Relaxed surfaces of Sb2S (P-3m1)

Miller indices refer to the conventional cell with roughly a = 4.1 Å, c = 17.2 Å. A slab's termination, or an adsorbate's site, needn't be the most stable one. Unless it was free, the lattice is the bulk crystal's, which may come from another functional.

A (0001) slab (3 S and 6 Sb atoms), relaxed in RPBE:
9
Lattice="4.0898 0 0 -2.0449 3.5418 0 0 0 28.8977" pbc="T T F"
Sb 2.045 1.181 4.506
Sb 0 0 6.174
S 0 2.361 11.289
Sb 2.045 1.181 12.657
S 0 0 14.449
Sb 0 2.361 16.24
S 2.045 1.181 17.608
Sb 0 0 22.724
Sb 0 2.361 24.392

A (0001) slab with O added as an adsorbate (1 O, 9 S and 18 Sb atoms), relaxed in RPBE with the first 21 atoms held:
28
Lattice="0 7.0837 0 -6.1346 3.5418 0 0 0 28.8977" pbc="T T F"
Sb -2.045 1.181 3.256
Sb -4.09 4.722 3.256
Sb 0 4.722 3.256
Sb 0 0 4.924
Sb -2.045 3.542 4.924
Sb -4.09 7.084 4.924
S -4.09 2.361 10.039
S 0 2.361 10.039
S -2.045 5.903 10.039
Sb -2.045 1.181 11.407
Sb -4.09 4.722 11.407
Sb 0 4.722 11.407
S 0 0 13.199
S -2.045 3.542 13.199
S -4.09 7.084 13.199
Sb -4.09 2.361 14.99
Sb 0 2.361 14.99
Sb -2.045 5.903 14.99
S -2.045 1.181 16.358
S -4.09 4.722 16.358
S 0 4.722 16.358
Sb -2.034 2.517 21.436
Sb -4.205 6.058 21.436
Sb -0.053 6.189 22.07
Sb -2.318 4.782 23.202
Sb -3.922 8.323 23.201
Sb -0.052 2.184 23.55
O -0.052 0.19 23.785

A (0001) slab (9 S and 18 Sb atoms), relaxed in RPBE with the first 21 atoms held:
27
Lattice="0 7.0837 0 -6.1346 3.5418 0 0 0 28.8977" pbc="T T F"
Sb -2.045 1.181 3.256
Sb -4.09 4.722 3.256
Sb 0 4.722 3.256
Sb 0 0 4.924
Sb -2.045 3.542 4.924
Sb -4.09 7.084 4.924
S -4.09 2.361 10.039
S 0 2.361 10.039
S -2.045 5.903 10.039
Sb -2.045 1.181 11.407
Sb -4.09 4.722 11.407
Sb 0 4.722 11.407
S 0 0 13.199
S -2.045 3.542 13.199
S -4.09 7.084 13.199
Sb -4.09 2.361 14.99
Sb 0 2.361 14.99
Sb -2.045 5.903 14.99
S -2.045 1.181 16.358
S -4.09 4.722 16.358
S 0 4.722 16.358
Sb -2.096 2.652 21.669
Sb -4.141 6.194 21.669
Sb -0.051 6.196 21.674
Sb -0.051 1.475 23.342
Sb -2.098 5.013 23.34
Sb -4.139 8.555 23.34

A (0001) slab with CO added as an adsorbate (1 C, 1 O, 9 S and 18 Sb atoms), relaxed in RPBE with the first 21 atoms held:
29
Lattice="0 7.0837 0 -6.1346 3.5418 0 0 0 28.8977" pbc="T T F"
Sb -2.045 1.181 3.256
Sb -4.09 4.722 3.256
Sb 0 4.722 3.256
Sb 0 0 4.924
Sb -2.045 3.542 4.924
Sb -4.09 7.084 4.924
S -4.09 2.361 10.039
S 0 2.361 10.039
S -2.045 5.903 10.039
Sb -2.045 1.181 11.407
Sb -4.09 4.722 11.407
Sb 0 4.722 11.407
S 0 0 13.199
S -2.045 3.542 13.199
S -4.09 7.084 13.199
Sb -4.09 2.361 14.99
Sb 0 2.361 14.99
Sb -2.045 5.903 14.99
S -2.045 1.181 16.358
S -4.09 4.722 16.358
S 0 4.722 16.358
O -2.045 6.28 20.012
C -2.045 5.156 20.198
Sb -2.045 3.22 24.371
Sb -4.092 6.768 24.373
Sb -6.132 10.31 24.373
Sb 0 2.044 26.039
Sb -2.045 5.585 26.033
Sb -4.09 9.128 26.039

A (0001) slab with N added as an adsorbate (1 N, 9 S and 18 Sb atoms), relaxed in RPBE with the first 21 atoms held:
28
Lattice="0 7.0837 0 -6.1346 3.5418 0 0 0 28.8977" pbc="T T F"
Sb -2.045 1.181 3.256
Sb -4.09 4.722 3.256
Sb 0 4.722 3.256
Sb 0 0 4.924
Sb -2.045 3.542 4.924
Sb -4.09 7.084 4.924
S -4.09 2.361 10.039
S 0 2.361 10.039
S -2.045 5.903 10.039
Sb -2.045 1.181 11.407
Sb -4.09 4.722 11.407
Sb 0 4.722 11.407
S 0 0 13.199
S -2.045 3.542 13.199
S -4.09 7.084 13.199
Sb -4.09 2.361 14.99
Sb 0 2.361 14.99
Sb -2.045 5.903 14.99
S -2.045 1.181 16.358
S -4.09 4.722 16.358
S 0 4.722 16.358
Sb 0 0 20.648
Sb -2.045 3.542 21.78
Sb -4.09 7.084 21.78
N 0 0 22.81
Sb 0 2.151 23.504
Sb -4.272 2.466 23.504
Sb -1.863 6.008 23.504

A (0001) slab with N added as an adsorbate (1 N, 9 S and 18 Sb atoms), relaxed in RPBE with the first 21 atoms held:
28
Lattice="0 7.0837 0 -6.1346 3.5418 0 0 0 28.8977" pbc="T T F"
Sb -2.045 1.181 3.256
Sb -4.09 4.722 3.256
Sb 0 4.722 3.256
Sb 0 0 4.924
Sb -2.045 3.542 4.924
Sb -4.09 7.084 4.924
S -4.09 2.361 10.039
S 0 2.361 10.039
S -2.045 5.903 10.039
Sb -2.045 1.181 11.407
Sb -4.09 4.722 11.407
Sb 0 4.722 11.407
S 0 0 13.199
S -2.045 3.542 13.199
S -4.09 7.084 13.199
Sb -4.09 2.361 14.99
Sb 0 2.361 14.99
Sb -2.045 5.903 14.99
S -2.045 1.181 16.358
S -4.09 4.722 16.358
S 0 4.722 16.358
Sb -4.066 2.668 21.093
Sb -0.225 2.632 21.203
Sb -3.507 5.703 21.474
Sb -0.129 5.191 22.723
Sb -2.975 8.288 23.3
Sb -5.174 5.722 23.833
N -4.903 7.841 24.088

A (0001) slab with N added as an adsorbate (1 N, 9 S and 18 Sb atoms), relaxed in RPBE with the first 21 atoms held:
28
Lattice="0 7.0837 0 -6.1346 3.5418 0 0 0 28.8977" pbc="T T F"
Sb -2.045 1.181 3.256
Sb -4.09 4.722 3.256
Sb 0 4.722 3.256
Sb 0 0 4.924
Sb -2.045 3.542 4.924
Sb -4.09 7.084 4.924
S -4.09 2.361 10.039
S 0 2.361 10.039
S -2.045 5.903 10.039
Sb -2.045 1.181 11.407
Sb -4.09 4.722 11.407
Sb 0 4.722 11.407
S 0 0 13.199
S -2.045 3.542 13.199
S -4.09 7.084 13.199
Sb -4.09 2.361 14.99
Sb 0 2.361 14.99
Sb -2.045 5.903 14.99
S -2.045 1.181 16.358
S -4.09 4.722 16.358
S 0 4.722 16.358
Sb -0.239 0.267 20.979
Sb -2.379 3.942 21.573
Sb -3.196 7.312 21.892
Sb -0.034 2.563 22.593
N -5.923 9.803 22.729
Sb -4.008 2.524 23.544
Sb -1.556 5.714 23.723

A (0001) slab with H added as an adsorbate (1 H, 9 S and 18 Sb atoms), relaxed in RPBE with the first 21 atoms held:
28
Lattice="0 7.0837 0 -6.1346 3.5418 0 0 0 28.8977" pbc="T T F"
Sb -2.045 1.181 3.256
Sb -4.09 4.722 3.256
Sb 0 4.722 3.256
Sb 0 0 4.924
Sb -2.045 3.542 4.924
Sb -4.09 7.084 4.924
S -4.09 2.361 10.039
S 0 2.361 10.039
S -2.045 5.903 10.039
Sb -2.045 1.181 11.407
Sb -4.09 4.722 11.407
Sb 0 4.722 11.407
S 0 0 13.199
S -2.045 3.542 13.199
S -4.09 7.084 13.199
Sb -4.09 2.361 14.99
Sb 0 2.361 14.99
Sb -2.045 5.903 14.99
S -2.045 1.181 16.358
S -4.09 4.722 16.358
S 0 4.722 16.358
Sb -2.6 3.862 21.351
Sb 0 6.443 21.351
Sb -3.535 7.404 21.351
Sb 0 2.361 21.62
Sb -4.09 2.361 23.273
Sb -2.045 5.903 23.273
H 0 2.361 23.356

A (0001) slab with H added as an adsorbate (1 H, 9 S and 18 Sb atoms), relaxed in RPBE with the first 21 atoms held:
28
Lattice="0 7.0837 0 -6.1346 3.5418 0 0 0 28.8977" pbc="T T F"
Sb -2.045 1.181 3.256
Sb -4.09 4.722 3.256
Sb 0 4.722 3.256
Sb 0 0 4.924
Sb -2.045 3.542 4.924
Sb -4.09 7.084 4.924
S -4.09 2.361 10.039
S 0 2.361 10.039
S -2.045 5.903 10.039
Sb -2.045 1.181 11.407
Sb -4.09 4.722 11.407
Sb 0 4.722 11.407
S 0 0 13.199
S -2.045 3.542 13.199
S -4.09 7.084 13.199
Sb -4.09 2.361 14.99
Sb 0 2.361 14.99
Sb -2.045 5.903 14.99
S -2.045 1.181 16.358
S -4.09 4.722 16.358
S 0 4.722 16.358
H -1.349 0.808 20.408
Sb -0.149 0.11 21.471
Sb -2.295 3.553 21.7
Sb -4.208 7.328 21.687
Sb -0.156 2.387 23.243
Sb -2.13 6.071 23.245
Sb -3.591 2.088 23.755

A (0001) slab with H added as an adsorbate (1 H, 9 S and 18 Sb atoms), relaxed in RPBE with the first 21 atoms held:
28
Lattice="0 7.0837 0 -6.1346 3.5418 0 0 0 28.8977" pbc="T T F"
Sb -2.045 1.181 3.256
Sb -4.09 4.722 3.256
Sb 0 4.722 3.256
Sb 0 0 4.924
Sb -2.045 3.542 4.924
Sb -4.09 7.084 4.924
S -4.09 2.361 10.039
S 0 2.361 10.039
S -2.045 5.903 10.039
Sb -2.045 1.181 11.407
Sb -4.09 4.722 11.407
Sb 0 4.722 11.407
S 0 0 13.199
S -2.045 3.542 13.199
S -4.09 7.084 13.199
Sb -4.09 2.361 14.99
Sb 0 2.361 14.99
Sb -2.045 5.903 14.99
S -2.045 1.181 16.358
S -4.09 4.722 16.358
S 0 4.722 16.358
H -2.696 1.557 20.696
Sb -5.965 3.444 21.147
Sb -2.132 3.329 21.499
Sb -3.95 7.266 21.499
Sb -0.152 1.99 23.064
Sb -1.8 6.221 23.064
Sb -4.245 2.451 23.229

A (0001) slab with H added as an adsorbate (1 H, 9 S and 18 Sb atoms), relaxed in RPBE with the first 21 atoms held:
28
Lattice="0 7.0837 0 -6.1346 3.5418 0 0 0 28.8977" pbc="T T F"
Sb -2.045 1.181 3.256
Sb -4.09 4.722 3.256
Sb 0 4.722 3.256
Sb 0 0 4.924
Sb -2.045 3.542 4.924
Sb -4.09 7.084 4.924
S -4.09 2.361 10.039
S 0 2.361 10.039
S -2.045 5.903 10.039
Sb -2.045 1.181 11.407
Sb -4.09 4.722 11.407
Sb 0 4.722 11.407
S 0 0 13.199
S -2.045 3.542 13.199
S -4.09 7.084 13.199
Sb -4.09 2.361 14.99
Sb 0 2.361 14.99
Sb -2.045 5.903 14.99
S -2.045 1.181 16.358
S -4.09 4.722 16.358
S 0 4.722 16.358
Sb 0 0.001 21.009
Sb -4.09 7.084 21.009
Sb -2.046 3.543 22.842
Sb -5.561 5.572 22.94
Sb -2.045 6.568 22.94
Sb -4.666 9.113 22.94
H -2.046 3.543 24.57

A (0001) slab with C added as an adsorbate (1 C, 9 S and 18 Sb atoms), relaxed in RPBE with the first 21 atoms held:
28
Lattice="0 7.0837 0 -6.1346 3.5418 0 0 0 28.8977" pbc="T T F"
Sb -2.045 1.181 3.256
Sb -4.09 4.722 3.256
Sb 0 4.722 3.256
Sb 0 0 4.924
Sb -2.045 3.542 4.924
Sb -4.09 7.084 4.924
S -4.09 2.361 10.039
S 0 2.361 10.039
S -2.045 5.903 10.039
Sb -2.045 1.181 11.407
Sb -4.09 4.722 11.407
Sb 0 4.722 11.407
S 0 0 13.199
S -2.045 3.542 13.199
S -4.09 7.084 13.199
Sb -4.09 2.361 14.99
Sb 0 2.361 14.99
Sb -2.045 5.903 14.99
S -2.045 1.181 16.358
S -4.09 4.722 16.358
S 0 4.722 16.358
Sb -5.686 3.283 20.732
Sb -2.174 2.917 21.599
Sb -3.613 7.508 21.599
Sb -5.757 5.436 22.685
Sb -1.451 5.809 22.685
C -5.657 3.266 23.016
Sb -3.885 2.243 23.864

A (0001) slab with C added as an adsorbate (1 C, 9 S and 18 Sb atoms), relaxed in RPBE with the first 21 atoms held:
28
Lattice="0 7.0837 0 -6.1346 3.5418 0 0 0 28.8977" pbc="T T F"
Sb -2.045 1.181 3.256
Sb -4.09 4.722 3.256
Sb 0 4.722 3.256
Sb 0 0 4.924
Sb -2.045 3.542 4.924
Sb -4.09 7.084 4.924
S -4.09 2.361 10.039
S 0 2.361 10.039
S -2.045 5.903 10.039
Sb -2.045 1.181 11.407
Sb -4.09 4.722 11.407
Sb 0 4.722 11.407
S 0 0 13.199
S -2.045 3.542 13.199
S -4.09 7.084 13.199
Sb -4.09 2.361 14.99
Sb 0 2.361 14.99
Sb -2.045 5.903 14.99
S -2.045 1.181 16.358
S -4.09 4.722 16.358
S 0 4.722 16.358
Sb 0 6.961 20.825
Sb -2.501 3.358 21.958
Sb -3.633 6.9 21.958
Sb 0 1.702 22.944
C 0 6.403 22.946
Sb -1.856 5.59 23.833
Sb -4.279 9.131 23.833

A (0001) slab with C added as an adsorbate (1 C, 9 S and 18 Sb atoms), relaxed in RPBE with the first 21 atoms held:
28
Lattice="0 7.0837 0 -6.1346 3.5418 0 0 0 28.8977" pbc="T T F"
Sb -2.045 1.181 3.256
Sb -4.09 4.722 3.256
Sb 0 4.722 3.256
Sb 0 0 4.924
Sb -2.045 3.542 4.924
Sb -4.09 7.084 4.924
S -4.09 2.361 10.039
S 0 2.361 10.039
S -2.045 5.903 10.039
Sb -2.045 1.181 11.407
Sb -4.09 4.722 11.407
Sb 0 4.722 11.407
S 0 0 13.199
S -2.045 3.542 13.199
S -4.09 7.084 13.199
Sb -4.09 2.361 14.99
Sb 0 2.361 14.99
Sb -2.045 5.903 14.99
S -2.045 1.181 16.358
S -4.09 4.722 16.358
S 0 4.722 16.358
Sb -0.157 6.996 20.781
Sb -3.05 6.696 21.709
Sb -1.834 3.201 22.202
C -5.836 9.863 22.844
Sb -5.606 5.063 23.006
Sb -3.959 8.894 23.589
Sb -1.508 5.564 23.899

A (0001) slab with C added as an adsorbate (1 C, 9 S and 18 Sb atoms), relaxed in RPBE with the first 21 atoms held:
28
Lattice="0 7.094 0 -6.1436 3.547 0 0 0 28.7112" pbc="T T F"
Sb -2.048 1.182 3.207
Sb -4.096 4.729 3.207
Sb 0 4.729 3.207
Sb 0 0 4.873
Sb -2.048 3.547 4.873
Sb -4.096 7.094 4.873
S -4.096 2.365 9.951
S 0 2.365 9.951
S -2.048 5.912 9.951
Sb -2.048 1.182 11.316
Sb -4.096 4.729 11.316
Sb 0 4.729 11.316
S 0 0 13.106
S -2.048 3.547 13.106
S -4.096 7.094 13.106
Sb -4.096 2.365 14.895
Sb 0 2.365 14.895
Sb -2.048 5.912 14.895
S -2.048 1.182 16.26
S -4.096 4.729 16.26
S 0 4.729 16.26
Sb -2.074 2.841 21.188
Sb -3.497 7.47 21.188
Sb -5.853 3.379 21.793
Sb -0.099 2.263 23.343
Sb -2.009 6.048 23.343
Sb -3.829 2.21 23.378
C -0.631 0.364 24.017

A (0001) slab with C added as an adsorbate (1 C, 9 S and 18 Sb atoms), relaxed in RPBE with the first 21 atoms held:
28
Lattice="0 7.094 0 -6.1436 3.547 0 0 0 28.7112" pbc="T T F"
Sb -2.048 1.182 3.207
Sb -4.096 4.729 3.207
Sb 0 4.729 3.207
Sb 0 0 4.873
Sb -2.048 3.547 4.873
Sb -4.096 7.094 4.873
S -4.096 2.365 9.951
S 0 2.365 9.951
S -2.048 5.912 9.951
Sb -2.048 1.182 11.316
Sb -4.096 4.729 11.316
Sb 0 4.729 11.316
S 0 0 13.106
S -2.048 3.547 13.106
S -4.096 7.094 13.106
Sb -4.096 2.365 14.895
Sb 0 2.365 14.895
Sb -2.048 5.912 14.895
S -2.048 1.182 16.26
S -4.096 4.729 16.26
S 0 4.729 16.26
Sb 0 6.039 20.951
Sb 0 2.324 21.852
Sb -2.046 4.365 22.306
Sb -4.097 7.912 22.306
C 0 0.285 22.755
Sb -4.706 2.951 24.227
Sb -1.438 6.498 24.227

A (0001) slab (9 S and 18 Sb atoms), relaxed in RPBE with the first 21 atoms held:
27
Lattice="0 7.094 0 -6.1436 3.547 0 0 0 28.7112" pbc="T T F"
Sb -2.048 1.182 3.207
Sb -4.096 4.729 3.207
Sb 0 4.729 3.207
Sb 0 0 4.873
Sb -2.048 3.547 4.873
Sb -4.096 7.094 4.873
S -4.096 2.365 9.951
S 0 2.365 9.951
S -2.048 5.912 9.951
Sb -2.048 1.182 11.316
Sb -4.096 4.729 11.316
Sb 0 4.729 11.316
S 0 0 13.106
S -2.048 3.547 13.106
S -4.096 7.094 13.106
Sb -4.096 2.365 14.895
Sb 0 2.365 14.895
Sb -2.048 5.912 14.895
S -2.048 1.182 16.26
S -4.096 4.729 16.26
S 0 4.729 16.26
Sb -5.766 3.329 21.341
Sb -2.097 2.929 21.518
Sb -3.585 7.445 21.518
Sb -0.124 1.792 23.278
Sb -1.614 6.306 23.278
Sb -4.089 2.361 23.459

A (0001) slab with N added as an adsorbate (1 N, 9 S and 18 Sb atoms), relaxed in RPBE with the first 21 atoms held:
28
Lattice="0 7.094 0 -6.1436 3.547 0 0 0 28.7112" pbc="T T F"
Sb -2.048 1.182 3.207
Sb -4.096 4.729 3.207
Sb 0 4.729 3.207
Sb 0 0 4.873
Sb -2.048 3.547 4.873
Sb -4.096 7.094 4.873
S -4.096 2.365 9.951
S 0 2.365 9.951
S -2.048 5.912 9.951
Sb -2.048 1.182 11.316
Sb -4.096 4.729 11.316
Sb 0 4.729 11.316
S 0 0 13.106
S -2.048 3.547 13.106
S -4.096 7.094 13.106
Sb -4.096 2.365 14.895
Sb 0 2.365 14.895
Sb -2.048 5.912 14.895
S -2.048 1.182 16.26
S -4.096 4.729 16.26
S 0 4.729 16.26
Sb -4.824 7.514 21.084
Sb -1.705 3.353 21.339
Sb -5.804 10.441 21.339
Sb -1.817 5.778 23.007
Sb -6.137 6.441 23.581
Sb -4.55 9.188 23.581
N -0.32 4.914 24.277

A (0001) slab with N added as an adsorbate (1 N, 9 S and 18 Sb atoms), relaxed in RPBE with the first 21 atoms held:
28
Lattice="0 7.094 0 -6.1436 3.547 0 0 0 28.7112" pbc="T T F"
Sb -2.048 1.182 3.207
Sb -4.096 4.729 3.207
Sb 0 4.729 3.207
Sb 0 0 4.873
Sb -2.048 3.547 4.873
Sb -4.096 7.094 4.873
S -4.096 2.365 9.951
S 0 2.365 9.951
S -2.048 5.912 9.951
Sb -2.048 1.182 11.316
Sb -4.096 4.729 11.316
Sb 0 4.729 11.316
S 0 0 13.106
S -2.048 3.547 13.106
S -4.096 7.094 13.106
Sb -4.096 2.365 14.895
Sb 0 2.365 14.895
Sb -2.048 5.912 14.895
S -2.048 1.182 16.26
S -4.096 4.729 16.26
S 0 4.729 16.26
Sb -2.034 3.612 21.581
Sb -4.109 7.159 21.581
Sb 0 0.152 22.28
Sb -3.842 2.255 23.412
Sb -2.302 5.802 23.412
Sb 0 3.183 23.775
N 0 1.198 24.035

A (0001) slab with N added as an adsorbate (1 N, 9 S and 18 Sb atoms), relaxed in RPBE with the first 21 atoms held:
28
Lattice="0 7.094 0 -6.1436 3.547 0 0 0 28.7112" pbc="T T F"
Sb -2.048 1.182 3.207
Sb -4.096 4.729 3.207
Sb 0 4.729 3.207
Sb 0 0 4.873
Sb -2.048 3.547 4.873
Sb -4.096 7.094 4.873
S -4.096 2.365 9.951
S 0 2.365 9.951
S -2.048 5.912 9.951
Sb -2.048 1.182 11.316
Sb -4.096 4.729 11.316
Sb 0 4.729 11.316
S 0 0 13.106
S -2.048 3.547 13.106
S -4.096 7.094 13.106
Sb -4.096 2.365 14.895
Sb 0 2.365 14.895
Sb -2.048 5.912 14.895
S -2.048 1.182 16.26
S -4.096 4.729 16.26
S 0 4.729 16.26
Sb -6.018 10.199 20.909
Sb -3.904 6.529 21.516
Sb -1.392 4.129 21.822
Sb -3.929 9.246 22.534
N -0.604 0.509 22.644
Sb -5.958 5.811 23.465
Sb -1.949 6.345 23.655

A (0001) slab (9 S and 18 Sb atoms), relaxed in RPBE with the first 21 atoms held:
27
Lattice="0 7.094 0 -6.1436 3.547 0 0 0 28.7112" pbc="T T F"
Sb -2.048 1.182 3.207
Sb -4.096 4.729 3.207
Sb 0 4.729 3.207
Sb 0 0 4.873
Sb -2.048 3.547 4.873
Sb -4.096 7.094 4.873
S -4.096 2.365 9.951
S 0 2.365 9.951
S -2.048 5.912 9.951
Sb -2.048 1.182 11.316
Sb -4.096 4.729 11.316
Sb 0 4.729 11.316
S 0 0 13.106
S -2.048 3.547 13.106
S -4.096 7.094 13.106
Sb -4.096 2.365 14.895
Sb 0 2.365 14.895
Sb -2.048 5.912 14.895
S -2.048 1.182 16.26
S -4.096 4.729 16.26
S 0 4.729 16.26
Sb -5.916 3.498 21.512
Sb -1.82 3.498 21.51
Sb -3.868 7.045 21.511
Sb -3.867 2.316 23.179
Sb -5.916 5.863 23.179
Sb -1.82 5.862 23.179

A (0001) slab (3 S and 6 Sb atoms), relaxed in r2SCAN+rVV10:
9
Lattice="4.0957 0 0 -2.0479 3.547 0 0 0 28.6571" pbc="T T F"
Sb 2.048 1.182 7.105
Sb 0 0 8.709
S 0 2.365 11.29
Sb 2.048 1.182 12.633
S 0 0 14.329
Sb 0 2.365 16.024
S 2.048 1.182 17.367
Sb 0 0 19.948
Sb 0 2.365 21.552

A (0001) slab with S2 beyond the crystal's formula (6 S and 8 Sb atoms), relaxed in r2SCAN+rVV10:
14
Lattice="4.0957 0 0 -2.0479 3.547 0 0 0 37.2897" pbc="T T F"
S 0 2.365 7.15
Sb 2.048 1.182 8.446
S 0 0 10.195
Sb 0 2.365 11.852
S 2.048 1.182 13.215
Sb 0 0 15.747
Sb 0 2.365 17.35
Sb 2.048 1.182 19.94
Sb 0 0 21.543
S 0 2.365 24.074
Sb 2.048 1.182 25.438
S 0 0 27.095
Sb 0 2.365 28.844
S 2.048 1.182 30.139

A (0001) slab with Sb4 beyond the crystal's formula (3 S and 10 Sb atoms), relaxed in r2SCAN+rVV10:
13
Lattice="4.0957 0 0 -2.0479 3.547 0 0 0 37.0623" pbc="T T F"
Sb 0 0 7.194
Sb 0 2.365 8.797
Sb 2.048 1.182 11.393
Sb 0 0 12.992
S 0 2.365 15.52
Sb 2.048 1.182 16.858
S 0 0 18.531
Sb 0 2.365 20.204
S 2.048 1.182 21.542
Sb 0 0 24.07
Sb 0 2.365 25.669
Sb 2.048 1.182 28.266
Sb 0 0 29.868
